Relaxed structures from a DFT study of the aqueous cleavage of the Ga-N bond of Ga(OH)2(H2O)-NH2 (a cluster model of GaN) by HCl; 3 further explicit waters, its parts already together

They can include metastable forms and fragments. Learned potentials proposed many of the starting structures.

The reactants' complex (1 Cl, 1 Ga, 13 H, 1 N and 6 O atoms, singlet), relaxed in B3LYP-D4 in a continuum of water:
22
pbc="F F F"
O -0.349 -0.1 -2.45
Ga 0.731 0.56 -1.118
O 2.244 1.519 -1.466
O 1.192 -0.932 0.026
N -0.448 1.714 -0.026
Cl -0.942 0.52 2.984
O -1.03 -1.889 0.932
O -2.549 -1.092 -1.199
O 2.065 -0.021 2.322
H 0.107 -0.727 -3.031
H 2.867 1.035 -2.028
H 1.643 -0.611 0.873
H 0.343 -1.403 0.352
H -1.369 1.822 -0.465
H -0.607 1.334 0.93
H -0.055 2.655 0.084
H -1.147 -1.201 1.628
H -1.666 -1.643 0.212
H -2.952 -1.81 -1.708
H -1.785 -0.775 -1.747
H 2.543 0.82 2.244
H 1.164 0.225 2.649

The products' complex (1 Cl, 1 Ga, 13 H, 1 N and 6 O atoms, singlet), relaxed in B3LYP-D4 in a continuum of water:
22
pbc="F F F"
O -0.46 -0.941 -2.266
Ga 0.138 -2.062 -0.906
O -1.038 -1.914 0.526
O 1.823 -1.496 -0.365
N -1.488 0.731 1.164
Cl 0.226 -4.183 -1.628
O 0.913 1.411 2.57
O 1.851 1.194 0.029
O -0.548 1.579 -1.392
H -2.415 0.939 1.546
H -0.779 -2.475 1.272
H 2.514 -1.76 -0.991
H -1.377 -0.304 0.993
H -0.744 1.046 1.82
H -1.35 1.218 0.258
H 1.892 0.213 -0.116
H 1.342 1.382 1.673
H 1.032 2.322 2.879
H 1.073 1.472 -0.501
H -0.559 0.67 -1.81
H -1.292 -1.249 -2.657
H -0.754 2.21 -2.097

An intermediate (1 Cl, 1 Ga, 13 H, 1 N and 6 O atoms, singlet), relaxed in B3LYP-D4 in a continuum of water:
22
pbc="F F F"
O 0.622 -2.032 1.014
Ga 1.297 -0.321 1.153
O -0.014 0.99 1.26
O -1.453 -1.822 -0.787
N 2.19 -0.076 -0.601
Cl 2.807 -0.089 2.762
O -0.416 2.317 -1.098
O -2.588 0.201 0.788
O -0.044 -0.093 -2.452
H 2.65 0.837 -0.678
H 0.101 1.59 2.013
H -1.991 -1.16 -0.296
H -0.71 -2.002 -0.16
H 2.903 -0.793 -0.77
H 1.482 -0.138 -1.363
H -1.679 0.496 1.047
H -0.28 1.896 -0.211
H -1.32 2.665 -1.074
H -2.977 -0.157 1.6
H -0.583 -0.731 -1.924
H 0.277 -2.364 1.856
H -0.275 0.788 -2.078
